Relaxed point defects in YAlSe3 (P21/c)

Each is one defect in a periodic cell, named by the atoms that it adds and removes. Nearby atoms may have rearranged, and its site needn't be the most stable one. Unless it was free, the lattice is the bulk crystal's, which may come from another functional.

One Se vacancy (Al16Se47Y16, charge +2), loosely relaxed in r2SCAN+rVV10:
79
Lattice="11.1963 0 7.2719 -1.9168 -11.6059 6.7264 1.9168 -11.6059 -6.7264" pbc="T T T"
Se 3.117 -13.32 -4.319
Se 2.729 -9.12 -3.438
Se 5.676 -11.441 -2.588
Al 1.094 -9.873 -1.828
Y 3.54 -6.498 -1.77
Y 3.953 -13.356 -1.589
Al 6.3 -9.684 -1.195
Se 2.135 -15.659 -0.996
Se 2.111 -4.005 -1.002
Se 1.645 -11.927 -0.859
Se 8.621 -9.93 -0.549
Se 7.773 -13.647 -0.332
Se 1.842 -19.814 -0.065
Se 1.745 -8.308 -0.1
Se 4.656 -5.968 0.779
Se 4.906 -17.228 0.853
Se 5.213 -9.819 0.979
Al 6.282 -15.035 1.087
Se 4.505 -13.451 1.177
Se 11.449 -11.306 1.439
Al 0.151 -7.557 1.543
Y 2.637 -22.445 1.587
Al 0.212 -19.176 1.563
Y 2.526 -10.78 1.599
Y 2.929 -3.998 1.697
Y 2.737 -15.567 1.753
Y 9.4 -9.603 2.109
Al 5.348 -7.731 2.145
Al 5.429 -19.187 2.183
Y 9.642 -16.649 2.357
Al 12.043 -13.366 2.382
Se 1.137 -13.283 2.432
Se 0.631 -5.443 2.426
Se 0.547 -17.074 2.509
Se 7.737 -19.024 2.711
Se 7.673 -7.5 2.794
Se 6.986 -3.976 2.852
Se 7.279 -15.191 3.226
Se 0.832 -9.037 3.321
Se 10.434 -13.999 4.047
Se 3.795 -11.471 4.086
Se 4.191 -19.248 4.25
Se 4.246 -7.657 4.294
Se 3.537 -4.134 4.443
Se 3.515 -15.718 4.471
Se 10.551 -17.716 4.822
Se 9.973 -9.978 4.849
Se 10.5 -6.158 4.841
Al -0.803 -9.774 4.943
Y 1.688 -6.44 4.868
Al 5.91 -3.93 4.964
Al 5.816 -15.567 5.125
Y 2.013 -13.329 5.127
Y 8.233 -19.155 5.459
Al 4.42 -9.713 5.496
Y 8.216 -7.608 5.554
Al 11.047 -15.616 5.715
Al 11.008 -4.051 5.738
Y 8.497 -0.751 5.73
Se -0.282 -11.866 5.844
Y 8.672 -12.403 5.938
Se 6.759 -10.042 6.066
Se 6.06 -13.505 6.351
Se 6.481 -17.314 6.526
Se 6.523 -5.626 6.492
Se 9.445 -14.917 7.389
Se 9.404 -3.274 7.371
Se 3.234 -9.56 7.599
Se 2.568 -13.245 7.868
Se 9.134 -19.097 8.171
Se 9.601 -11.272 8.276
Se 9.06 -7.585 8.257
Al 4.885 -13.481 8.45
Y 7.252 -9.849 8.897
Y 7.65 -16.689 9.076
Al 10.049 -13.399 9.168
Se 5.503 -11.742 9.887
Se 8.389 -14.127 10.735
Se 8.098 -9.855 11.62

One Se vacancy (Al16Se47Y16, charge -2), loosely relaxed in r2SCAN+rVV10:
79
Lattice="11.1963 0 7.2719 -1.9168 -11.6059 6.7264 1.9168 -11.6059 -6.7264" pbc="T T T"
Se 3.092 -13.311 -4.377
Se 5.624 -11.46 -2.668
Al 1.287 -9.385 -2.129
Y 3.858 -13.295 -1.62
Y 3.475 -6.441 -1.642
Al 6.293 -9.726 -1.25
Se 1.737 -11.605 -1.125
Se 2.099 -15.589 -0.962
Se 2.09 -3.974 -0.972
Se 8.611 -9.899 -0.582
Se 7.948 -13.483 -0.344
Se 1.85 -19.809 -0.221
Se 1.825 -8.219 0.021
Se 4.752 -17.49 0.759
Se 4.75 -5.848 0.844
Se 5.138 -9.71 0.879
Se 4.408 -13.37 1.148
Se 11.47 -11.316 1.447
Y 2.481 -22.262 1.479
Y 2.549 -10.847 1.453
Al 0.16 -7.513 1.555
Al 6.727 -13.493 1.749
Y 2.799 -15.806 1.78
Y 2.922 -3.974 1.768
Al 5.327 -19.283 2.144
Al 0.345 -20.063 2.221
Y 9.25 -9.8 2.198
Al 5.329 -7.69 2.156
Y 9.513 -16.706 2.339
Se 1.14 -13.408 2.328
Al 12.003 -13.396 2.363
Se 0.831 -17.595 2.483
Se 0.606 -5.411 2.474
Se 7.655 -7.504 2.788
Se 7.625 -19.098 2.891
Se 7.003 -15.509 3.027
Se 7.073 -3.93 3.047
Se 7.441 -11.72 3.104
Se 0.843 -9.126 3.173
Se 10.37 -14.095 3.991
Se 3.905 -19.427 4.111
Se 3.72 -11.426 4.085
Se 4.184 -7.648 4.275
Se 3.515 -15.706 4.515
Se 3.512 -4.058 4.505
Se 10.546 -17.72 4.792
Se 10.566 -6.131 4.841
Al -0.701 -9.767 4.891
Se 10.042 -9.823 4.917
Y 1.601 -6.522 4.935
Al 5.837 -15.533 5.136
Y 2.002 -13.334 5.077
Al 5.827 -3.905 5.119
Al 4.37 -9.686 5.511
Y 8.28 -7.605 5.53
Y 8.384 -19.241 5.665
Al 11.022 -15.638 5.729
Y 8.597 -12.271 5.654
Al 11.002 -4.012 5.715
Y 8.584 -0.704 5.699
Se -0.303 -11.907 5.764
Se 6.694 -9.912 6.139
Se 6.074 -13.505 6.378
Se 6.504 -17.358 6.462
Se 6.505 -5.683 6.491
Se 9.384 -3.307 7.347
Se 9.393 -14.969 7.363
Se 3.276 -9.731 7.65
Se 2.582 -13.297 7.83
Se 9.553 -11.301 8.162
Se 9.247 -19.293 8.347
Se 9.056 -7.554 8.257
Al 4.876 -13.541 8.48
Y 7.254 -9.818 8.906
Y 7.679 -16.849 9.037
Al 10.042 -13.396 9.072
Se 5.537 -11.758 9.858
Se 8.425 -14.108 10.7
Se 8.169 -9.874 11.583

One Se vacancy (Al16Se47Y16, charge +1, atomic moments summing to 0.5 μB), loosely relaxed in r2SCAN+rVV10:
79
Lattice="11.1963 0 7.2719 -1.9168 -11.6059 6.7264 1.9168 -11.6059 -6.7264" pbc="T T T"
Se 3.121 -13.335 -4.315
Se 2.718 -9.117 -3.438
Se 5.66 -11.443 -2.576
Al 1.082 -9.869 -1.825
Y 3.537 -6.503 -1.776
Y 3.938 -13.366 -1.574
Al 6.306 -9.703 -1.167
Se 2.113 -15.647 -0.996
Se 2.116 -4.022 -0.974
Se 1.622 -11.931 -0.873
Se 8.64 -9.891 -0.564
Se 7.949 -13.46 -0.376
Se 1.828 -19.842 -0.069
Se 1.754 -8.321 -0.092
Se 4.653 -5.988 0.783
Se 4.754 -17.347 0.877
Al 6.321 -15.048 0.934
Se 5.236 -9.835 1.014
Se 4.498 -13.426 1.169
Se 11.491 -11.282 1.44
Y 2.617 -22.465 1.587
Al 0.21 -19.171 1.558
Y 2.562 -10.846 1.592
Al 0.167 -7.572 1.567
Y 2.944 -4.022 1.739
Y 2.757 -15.559 1.752
Y 9.418 -9.597 2.089
Al 5.353 -19.244 2.18
Al 5.352 -7.738 2.161
Y 9.585 -16.622 2.337
Al 12.047 -13.352 2.381
Se 1.117 -13.298 2.445
Se 0.552 -17.071 2.504
Se 0.653 -5.469 2.466
Se 7.682 -19.034 2.69
Se 7.681 -7.497 2.792
Se 6.959 -3.97 2.885
Se 7.255 -15.146 3.193
Se 0.855 -9.075 3.319
Se 10.424 -13.977 4.037
Se 3.802 -11.496 4.103
Se 4.18 -19.276 4.286
Se 4.258 -7.668 4.314
Se 3.511 -15.725 4.478
Se 3.556 -4.116 4.482
Se 10.535 -17.689 4.797
Se 9.965 -9.974 4.839
Se 10.514 -6.163 4.835
Al -0.798 -9.786 4.928
Y 1.715 -6.44 4.945
Al 5.925 -3.817 5.044
Al 5.832 -15.553 5.087
Y 2.01 -13.349 5.137
Y 8.219 -19.125 5.432
Al 4.414 -9.729 5.506
Y 8.223 -7.597 5.557
Al 11.031 -15.597 5.703
Y 8.533 -0.725 5.702
Se -0.29 -11.884 5.834
Al 11.017 -4.062 5.754
Y 8.647 -12.41 5.924
Se 6.76 -10.034 6.061
Se 6.043 -13.507 6.346
Se 6.469 -17.293 6.517
Se 6.559 -5.6 6.469
Se 9.425 -14.918 7.385
Se 9.429 -3.285 7.392
Se 3.229 -9.637 7.609
Se 2.562 -13.263 7.88
Se 9.134 -19.076 8.153
Se 9.588 -11.28 8.265
Se 9.072 -7.565 8.26
Al 4.885 -13.492 8.455
Y 7.259 -9.819 8.888
Y 7.62 -16.683 9.083
Al 10.033 -13.403 9.164
Se 5.542 -11.733 9.844
Se 8.392 -14.149 10.738
Se 8.11 -9.813 11.601

One Se vacancy (Al16Se47Y16, charge -1, atomic moments summing to 0.5 μB), relaxed in r2SCAN+rVV10:
79
Lattice="11.1963 0 7.2719 -1.9168 -11.6059 6.7264 1.9168 -11.6059 -6.7264" pbc="T T T"
Se 3.086 -13.322 -4.359
Se 5.639 -11.485 -2.639
Al 1.275 -9.477 -2.221
Y 3.87 -13.326 -1.611
Y 3.579 -6.369 -1.596
Al 6.292 -9.725 -1.239
Se 1.733 -11.627 -1.141
Se 2.097 -15.619 -0.962
Se 2.098 -3.967 -0.957
Se 8.609 -9.893 -0.592
Se 7.94 -13.476 -0.342
Se 1.808 -8.22 -0.107
Se 1.765 -19.904 -0.049
Se 4.725 -17.514 0.761
Se 5.126 -9.695 0.883
Se 4.777 -5.818 0.887
Se 4.408 -13.362 1.154
Y 2.58 -22.391 1.496
Se 11.488 -11.289 1.451
Y 2.544 -10.842 1.46
Al 0.185 -7.541 1.521
Y 2.819 -15.777 1.77
Al 6.733 -13.503 1.753
Y 2.915 -3.972 1.781
Al 5.34 -19.297 2.139
Al 0.203 -19.881 2.164
Y 9.217 -9.814 2.187
Al 5.335 -7.686 2.176
Y 9.537 -16.708 2.336
Se 1.147 -13.399 2.316
Al 12 -13.383 2.355
Se 0.794 -17.516 2.545
Se 0.641 -5.454 2.475
Se 7.658 -7.496 2.784
Se 7.636 -19.103 2.871
Se 7.008 -15.524 3.019
Se 7.434 -11.731 3.114
Se 7.061 -3.907 3.057
Se 0.824 -9.111 3.229
Se 10.373 -14.102 3.982
Se 3.887 -19.455 4.081
Se 3.724 -11.429 4.07
Se 4.172 -7.647 4.283
Se 3.536 -15.701 4.508
Se 3.501 -4.086 4.518
Se 10.569 -17.74 4.797
Se 10.548 -6.115 4.826
Al -0.742 -9.794 4.937
Se 10.047 -9.824 4.891
Y 1.57 -6.554 4.969
Al 5.863 -15.524 5.137
Y 2.006 -13.338 5.061
Al 5.819 -3.902 5.132
Al 4.397 -9.695 5.491
Y 8.278 -7.589 5.528
Y 8.365 -19.227 5.634
Al 11.019 -15.645 5.721
Y 8.611 -12.287 5.66
Al 11.013 -4.006 5.707
Y 8.584 -0.706 5.698
Se -0.3 -11.936 5.773
Se 6.717 -9.913 6.126
Se 6.071 -13.496 6.384
Se 6.494 -17.353 6.465
Se 6.499 -5.682 6.499
Se 9.392 -14.958 7.35
Se 9.394 -3.298 7.34
Se 3.286 -9.734 7.624
Se 2.574 -13.278 7.825
Se 9.582 -11.286 8.152
Se 9.074 -7.558 8.249
Se 9.209 -19.263 8.333
Al 4.879 -13.517 8.489
Y 7.276 -9.824 8.892
Y 7.657 -16.798 9.044
Al 10.047 -13.387 9.061
Se 5.535 -11.735 9.863
Se 8.435 -14.097 10.692
Se 8.153 -9.876 11.588

One Y vacancy (Al16Se48Y15, charge -3), relaxed in r2SCAN+rVV10:
79
Lattice="11.1963 0 7.2719 -1.9168 -11.6059 6.7264 1.9168 -11.6059 -6.7264" pbc="T T T"
Se 3.119 -13.411 -4.396
Se 2.799 -9.01 -3.356
Se 5.687 -11.474 -2.593
Al 1.167 -9.732 -1.81
Y 3.568 -6.548 -1.83
Y 3.902 -13.252 -1.718
Al 6.313 -9.767 -1.228
Se 2.136 -15.624 -0.98
Se 2.126 -4.088 -0.959
Se 1.594 -11.858 -0.888
Se 8.647 -9.923 -0.572
Se 8.13 -13.51 -0.296
Se 1.67 -19.777 -0.224
Se 1.796 -8.278 0.007
Se 4.684 -17.552 0.807
Se 4.703 -5.936 0.762
Se 5.18 -9.72 0.931
Se 4.511 -13.274 1.092
Se 11.496 -11.298 1.519
Al 0.213 -19.197 1.577
Y 2.635 -10.87 1.609
Al 0.148 -7.618 1.621
Y 2.978 -15.606 1.743
Al 6.82 -13.483 1.726
Y 2.949 -4.012 1.791
Al 5.296 -19.413 2.116
Y 9.231 -9.843 2.162
Al 5.367 -7.685 2.151
Y 9.524 -16.672 2.305
Se 0.678 -17.05 2.424
Se 1.2 -13.363 2.368
Al 12.075 -13.419 2.355
Se 0.65 -5.52 2.506
Se 7.63 -19.075 2.749
Se 7.696 -7.498 2.784
Se 6.984 -15.508 3.007
Se 7.039 -3.983 3.036
Se 7.474 -11.742 3.154
Se 0.797 -9.181 3.313
Se 10.383 -14.099 3.948
Se 3.7 -11.482 4.197
Se 4.173 -7.695 4.237
Se 4.259 -19.26 4.316
Se 3.471 -15.625 4.515
Se 3.534 -4.066 4.549
Se 10.434 -17.68 4.789
Se 10.581 -6.184 4.81
Se 10.059 -9.836 4.901
Al -0.865 -9.873 4.952
Y 1.622 -6.545 4.99
Al 5.787 -15.452 5.111
Al 5.854 -3.879 5.131
Y 1.794 -13.262 5.199
Y 8.157 -19.153 5.514
Se -0.731 -12.119 5.485
Y 8.28 -7.58 5.543
Al 4.367 -9.687 5.587
Al 11.06 -15.619 5.693
Y 8.659 -12.321 5.714
Al 11.057 -4.077 5.704
Y 8.857 -0.695 5.694
Se 6.739 -9.91 6.083
Se 6.112 -13.462 6.39
Se 6.471 -17.212 6.511
Se 6.489 -5.697 6.478
Se 9.455 -14.89 7.326
Se 9.461 -3.336 7.328
Se 3.143 -9.776 7.589
Se 2.617 -13.396 7.85
Se 9.1 -19.17 8.22
Se 9.521 -11.283 8.231
Se 9.059 -7.571 8.268
Al 4.874 -13.575 8.472
Y 7.171 -9.845 8.869
Y 7.675 -16.729 9.047
Al 10.103 -13.373 9.113
Se 5.59 -11.839 9.904
Se 8.436 -14.262 10.608
Se 8.05 -9.725 11.567

One Y vacancy (Al16Se48Y15, charge -2, atomic moments summing to 0.6 μB), relaxed in r2SCAN+rVV10:
79
Lattice="11.1963 0 7.2719 -1.9168 -11.6059 6.7264 1.9168 -11.6059 -6.7264" pbc="T T T"
Se 3.152 -13.34 -4.378
Se 2.794 -9.067 -3.346
Se 6.057 -11.834 -2.246
Al 1.129 -9.722 -1.813
Y 3.546 -6.582 -1.813
Y 3.767 -13.369 -1.678
Al 6.4 -9.785 -1.131
Se 2.091 -4.098 -0.96
Se 2.116 -15.661 -0.945
Se 1.572 -11.852 -0.892
Se 8.726 -9.89 -0.565
Se 8.023 -13.401 -0.425
Se 1.726 -19.829 -0.192
Se 1.775 -8.279 0.002
Se 4.676 -17.58 0.8
Se 4.675 -5.956 0.764
Se 5.155 -9.741 0.938
Se 4.471 -13.291 1.108
Se 11.533 -11.254 1.523
Al 0.241 -19.231 1.582
Y 2.594 -10.883 1.618
Al 0.127 -7.588 1.604
Al 6.778 -13.461 1.72
Y 2.98 -15.647 1.781
Y 2.949 -4.001 1.772
Al 5.335 -19.421 2.106
Y 9.262 -9.819 2.181
Al 5.348 -7.696 2.16
Y 9.554 -16.657 2.332
Se 0.68 -17.085 2.445
Se 1.184 -13.389 2.353
Al 12.092 -13.371 2.368
Se 0.64 -5.493 2.496
Se 7.639 -19.024 2.77
Se 7.684 -7.494 2.754
Se 6.989 -15.496 2.97
Se 7.002 -3.984 2.981
Se 7.489 -11.73 3.119
Se 0.801 -9.146 3.3
Se 10.393 -14.073 3.952
Se 3.659 -11.481 4.2
Se 4.192 -19.426 4.267
Se 4.193 -7.69 4.27
Se 3.463 -15.656 4.538
Se 3.504 -4.088 4.541
Se 10.493 -17.669 4.796
Se 10.545 -6.167 4.805
Al -0.848 -9.862 4.939
Se 10.028 -9.806 4.919
Y 1.613 -6.562 4.966
Al 5.79 -15.442 5.086
Al 5.827 -3.872 5.066
Y 1.762 -13.283 5.187
Se -0.779 -12.126 5.432
Y 8.212 -19.11 5.525
Y 8.229 -7.539 5.525
Al 4.373 -9.705 5.589
Al 11.041 -15.594 5.702
Y 8.65 -12.305 5.714
Al 11.015 -4.064 5.704
Y 8.985 -0.632 5.66
Se 6.748 -9.907 6.049
Se 6.099 -13.45 6.359
Se 6.455 -17.217 6.474
Se 6.496 -5.603 6.494
Se 9.428 -14.881 7.32
Se 9.424 -3.266 7.333
Se 3.237 -9.821 7.645
Se 2.606 -13.36 7.848
Se 9.127 -19.153 8.23
Se 9.505 -11.264 8.232
Se 9.042 -7.545 8.244
Al 4.875 -13.552 8.446
Y 7.143 -9.807 8.835
Y 7.653 -16.73 9.026
Al 10.082 -13.359 9.108
Se 5.667 -11.855 9.895
Se 8.412 -14.271 10.588
Se 8.084 -9.671 11.522

One Al vacancy (Al15Se48Y16, charge -3), relaxed in r2SCAN+rVV10:
79
Lattice="11.1963 0 7.2719 -1.9168 -11.6059 6.7264 1.9168 -11.6059 -6.7264" pbc="T T T"
Se 3.1 -13.351 -4.337
Se 2.659 -9.03 -3.465
Se 5.667 -11.462 -2.623
Y 3.42 -6.551 -2.016
Al 1.222 -9.858 -1.862
Y 3.919 -13.351 -1.609
Al 6.306 -9.697 -1.233
Se 2.148 -15.636 -1.012
Se 1.587 -11.97 -0.882
Se 2.107 -4.04 -0.935
Se 8.629 -9.917 -0.59
Se 7.996 -13.496 -0.349
Se 1.761 -19.855 -0.06
Se 1.786 -8.322 -0.075
Se 4.65 -5.98 0.713
Se 4.714 -17.507 0.784
Se 5.153 -9.744 0.9
Se 4.463 -13.312 1.152
Se 11.512 -11.301 1.447
Al 0.176 -7.613 1.537
Y 2.434 -22.274 1.614
Y 2.595 -10.889 1.557
Y 2.791 -15.698 1.773
Al 6.784 -13.453 1.751
Y 2.964 -4.071 1.768
Y 9.33 -9.688 2.149
Al 5.305 -7.698 2.139
Al 5.355 -19.287 2.151
Y 9.531 -16.694 2.331
Al 12.019 -13.392 2.348
Se 0.637 -17.077 2.397
Se 1.144 -13.312 2.414
Se 0.679 -5.535 2.488
Se 7.67 -19.083 2.823
Se 7.615 -7.496 2.815
Se 7.024 -15.473 3.022
Se 7.066 -3.958 3.008
Se 7.525 -11.68 3.079
Se 0.799 -9.201 3.211
Se 10.392 -14.108 3.971
Se 4.163 -19.279 4.246
Se 3.728 -11.472 4.157
Se 4.133 -7.689 4.266
Se 3.51 -15.696 4.501
Se 3.534 -4.096 4.523
Se 10.547 -17.713 4.777
Se 10.561 -6.149 4.845
Se 10.063 -9.866 4.903
Al -0.723 -9.767 4.998
Y 1.53 -6.644 5.03
Al 5.807 -15.493 5.111
Y 1.965 -13.376 5.145
Al 5.854 -3.903 5.093
Al 4.371 -9.699 5.543
Y 8.287 -7.593 5.539
Y 8.322 -19.193 5.639
Y 8.599 -12.311 5.649
Al 11.058 -15.642 5.723
Al 11.047 -4.032 5.702
Y 8.628 -0.697 5.701
Se -0.301 -11.908 5.862
Se 6.704 -9.906 6.144
Se 6.057 -13.473 6.373
Se 6.489 -17.279 6.45
Se 6.515 -5.681 6.479
Se 9.41 -14.905 7.31
Se 9.425 -3.322 7.344
Se 3.251 -9.749 7.681
Se 2.57 -13.32 7.886
Se 9.127 -19.168 8.241
Se 9.524 -11.308 8.157
Se 9.069 -7.566 8.26
Al 4.878 -13.547 8.485
Y 7.268 -9.825 8.917
Y 7.733 -16.879 8.985
Al 10.069 -13.395 9.072
Se 5.555 -11.769 9.863
Se 8.46 -14.107 10.708
Se 8.167 -9.861 11.595

One Al vacancy (Al15Se48Y16, charge -2, atomic moments summing to 0.6 μB), relaxed in r2SCAN+rVV10:
79
Lattice="11.1963 0 7.2719 -1.9168 -11.6059 6.7264 1.9168 -11.6059 -6.7264" pbc="T T T"
Se 3.091 -13.339 -4.349
Se 2.779 -8.939 -3.394
Se 5.614 -11.429 -2.629
Al 1.205 -9.786 -1.862
Y 3.551 -6.586 -1.805
Y 3.914 -13.363 -1.618
Al 6.322 -9.695 -1.226
Se 2.129 -15.644 -0.975
Se 2.11 -4.054 -0.997
Se 1.604 -11.921 -0.927
Se 8.631 -9.923 -0.583
Se 7.953 -13.476 -0.379
Se 1.756 -19.855 -0.056
Se 1.783 -8.304 -0.044
Se 4.727 -17.54 0.766
Se 4.689 -5.936 0.788
Se 5.123 -9.728 0.881
Se 4.456 -13.33 1.151
Se 11.538 -11.285 1.446
Al 0.153 -7.594 1.55
Y 2.468 -22.293 1.555
Y 2.581 -10.913 1.552
Al 6.789 -13.456 1.746
Y 2.928 -4.04 1.748
Y 2.883 -15.738 1.766
Y 9.339 -9.69 2.148
Al 5.382 -19.305 2.154
Al 5.303 -7.714 2.169
Y 9.532 -16.697 2.33
Al 12.006 -13.384 2.347
Se 1.131 -13.427 2.386
Se 0.688 -17.295 2.473
Se 0.654 -5.509 2.48
Se 7.686 -19.091 2.812
Se 7.61 -7.51 2.812
Se 7.011 -15.482 3.01
Se 7.047 -3.942 3.01
Se 7.524 -11.677 3.07
Se 0.796 -9.187 3.214
Se 10.387 -14.106 3.979
Se 3.736 -11.48 4.134
Se 4.237 -19.258 4.275
Se 4.131 -7.688 4.281
Se 3.512 -15.7 4.512
Se 3.513 -4.11 4.501
Se 10.552 -17.722 4.777
Se 10.557 -6.14 4.826
Se 10.068 -9.84 4.896
Al -0.747 -9.751 4.981
Y 1.524 -6.635 5.002
Al 5.823 -15.487 5.113
Y 1.971 -13.365 5.126
Al 5.833 -3.902 5.09
Al 4.378 -9.709 5.53
Y 8.274 -7.575 5.537
Y 8.32 -19.193 5.635
Y 8.599 -12.307 5.643
Al 11.042 -15.647 5.723
Al 11.019 -4.028 5.697
Y 8.607 -0.692 5.704
Se -0.292 -11.898 5.822
Se 6.71 -9.907 6.132
Se 6.48 -17.284 6.441
Se 6.055 -13.468 6.374
Se 6.499 -5.672 6.481
Se 9.401 -14.939 7.33
Se 9.406 -3.313 7.343
Se 3.252 -9.755 7.667
Se 2.556 -13.302 7.872
Se 9.548 -11.306 8.15
Se 9.125 -19.155 8.245
Se 9.059 -7.568 8.253
Al 4.869 -13.532 8.485
Y 7.271 -9.838 8.908
Y 7.67 -16.88 8.981
Al 10.042 -13.398 9.068
Se 5.526 -11.751 9.867
Se 8.435 -14.095 10.707
Se 8.151 -9.862 11.59

One interstitial Se atom (Al16Se49Y16, charge -2), loosely relaxed in r2SCAN+rVV10:
81
Lattice="11.1963 0 7.2719 -1.9168 -11.6059 6.7264 1.9168 -11.6059 -6.7264" pbc="T T T"
Se 3.031 -13.458 -4.248
Se 2.756 -9.012 -3.35
Se 5.555 -11.291 -2.771
Al 1.151 -9.893 -1.774
Y 3.586 -6.558 -1.768
Y 4.244 -13.402 -1.573
Al 6.321 -9.667 -1.281
Se 2.226 -15.688 -0.963
Se 2.158 -4.1 -1.039
Se 1.794 -11.977 -0.947
Se 7.427 -13.422 -0.752
Se 8.615 -9.899 -0.596
Se 1.721 -19.928 -0.093
Se 1.755 -8.333 -0.038
Se 4.753 -17.559 0.759
Se 5.08 -9.697 0.777
Se 4.669 -5.959 0.807
Se 4.513 -13.295 1.238
Y 2.226 -22.553 1.513
Se 12.099 -11.012 1.505
Al 0.132 -19.192 1.566
Se 9.446 -12.753 1.632
Y 2.604 -10.959 1.554
Al 0.12 -7.624 1.563
Y 3.003 -15.643 1.732
Y 2.837 -4.061 1.698
Al 7.008 -13.312 1.769
Al 5.364 -19.359 2.121
Al 5.397 -7.75 2.14
Y 9.359 -10.056 2.178
Al 11.888 -13.237 2.333
Se 0.706 -17.107 2.448
Y 9.648 -16.602 2.384
Se 1.153 -13.42 2.378
Se 0.585 -5.528 2.473
Se 7.685 -19.123 2.749
Se 7.718 -7.614 2.742
Se 6.99 -3.998 2.989
Se 7.105 -15.401 3.054
Se 7.03 -11.441 3.298
Se 0.803 -9.157 3.286
Se 10.542 -14.14 4.195
Se 3.65 -11.456 4.169
Se 4.245 -19.216 4.255
Se 4.207 -7.731 4.251
Se 3.478 -4.316 4.393
Se 3.553 -15.761 4.492
Se 10.545 -17.767 4.845
Se 10.569 -6.214 4.798
Al -0.821 -9.882 4.907
Se 10.054 -9.903 4.921
Y 1.639 -6.587 4.94
Al 5.863 -15.512 5.109
Y 2.044 -13.426 5.113
Al 5.76 -3.972 5.065
Y 8.225 -19.189 5.514
Y 8.227 -7.604 5.511
Y 8.498 -12.328 5.585
Al 4.348 -9.72 5.568
Se -0.275 -12.021 5.669
Al 11.068 -4.102 5.67
Y 8.507 -0.728 5.816
Al 11.119 -15.721 5.853
Se 6.663 -9.889 6.227
Se 6.012 -13.506 6.406
Se 6.486 -17.288 6.501
Se 6.581 -5.607 6.523
Se 9.554 -3.356 7.331
Se 9.41 -15.039 7.401
Se 3.087 -9.766 7.61
Se 2.511 -13.354 7.888
Se 9.558 -11.382 8.119
Se 9.055 -19.205 8.239
Se 9.04 -7.585 8.248
Al 4.825 -13.554 8.51
Y 7.307 -9.897 8.93
Y 7.629 -16.75 9.075
Al 10.052 -13.461 9.089
Se 5.535 -11.793 9.876
Se 8.418 -14.153 10.708
Se 8.086 -9.887 11.628

One interstitial Se atom (Al16Se49Y16, charge -1, atomic moments summing to 0.7 μB), relaxed in r2SCAN+rVV10:
81
Lattice="11.1963 0 7.2719 -1.9168 -11.6059 6.7264 1.9168 -11.6059 -6.7264" pbc="T T T"
Se 3.051 -13.442 -4.263
Se 2.761 -9.029 -3.364
Se 5.577 -11.301 -2.754
Al 1.151 -9.892 -1.784
Y 3.558 -6.54 -1.774
Y 4.217 -13.404 -1.597
Al 6.299 -9.653 -1.271
Se 2.23 -15.687 -0.968
Se 2.125 -4.056 -1.042
Se 1.783 -11.978 -0.949
Se 7.475 -13.459 -0.761
Se 8.603 -9.877 -0.582
Se 1.73 -19.932 -0.094
Se 1.762 -8.337 -0.047
Se 4.745 -17.571 0.746
Se 5.107 -9.73 0.819
Se 4.669 -5.967 0.791
Se 4.484 -13.322 1.213
Y 2.289 -22.539 1.508
Se 12.049 -11.032 1.479
Y 2.591 -10.941 1.545
Al 0.152 -19.192 1.565
Al 0.129 -7.626 1.558
Y 2.984 -15.679 1.735
Al 6.904 -13.472 1.676
Y 2.844 -4.069 1.679
Se 9.329 -12.65 1.766
Al 5.352 -19.364 2.118
Al 5.388 -7.748 2.138
Y 9.41 -9.934 2.171
Se 0.675 -17.095 2.45
Y 9.647 -16.654 2.39
Se 1.171 -13.412 2.385
Al 11.919 -13.229 2.391
Se 0.575 -5.517 2.451
Se 7.679 -19.139 2.732
Se 7.715 -7.6 2.75
Se 7.085 -15.478 3.031
Se 6.98 -4.008 2.959
Se 7.136 -11.588 3.244
Se 0.817 -9.156 3.29
Se 3.792 -11.484 4.11
Se 10.535 -14.152 4.204
Se 4.224 -19.211 4.251
Se 4.213 -7.727 4.255
Se 3.472 -4.312 4.385
Se 3.546 -15.754 4.499
Se 10.543 -6.159 4.838
Se 10.559 -17.776 4.859
Al -0.827 -9.874 4.899
Se 10.046 -9.917 4.927
Y 1.633 -6.583 4.924
Al 5.764 -4.012 5.034
Al 5.86 -15.528 5.111
Y 2.073 -13.398 5.102
Y 8.23 -19.183 5.495
Y 8.234 -7.601 5.519
Al 4.366 -9.726 5.552
Y 8.58 -12.388 5.698
Se -0.245 -11.998 5.673
Al 11.018 -4.033 5.708
Y 8.432 -0.668 5.836
Al 11.125 -15.729 5.867
Se 6.696 -9.935 6.168
Se 6.039 -13.519 6.405
Se 6.497 -17.292 6.506
Se 6.573 -5.622 6.523
Se 9.424 -15.005 7.415
Se 9.447 -3.265 7.365
Se 3.116 -9.777 7.599
Se 2.516 -13.351 7.88
Se 9.076 -19.162 8.23
Se 9.584 -11.359 8.166
Se 9.043 -7.605 8.253
Al 4.826 -13.549 8.505
Y 7.287 -9.902 8.909
Y 7.631 -16.723 9.087
Al 10.062 -13.446 9.135
Se 5.513 -11.784 9.88
Se 8.388 -14.109 10.725
Se 8.079 -9.891 11.613
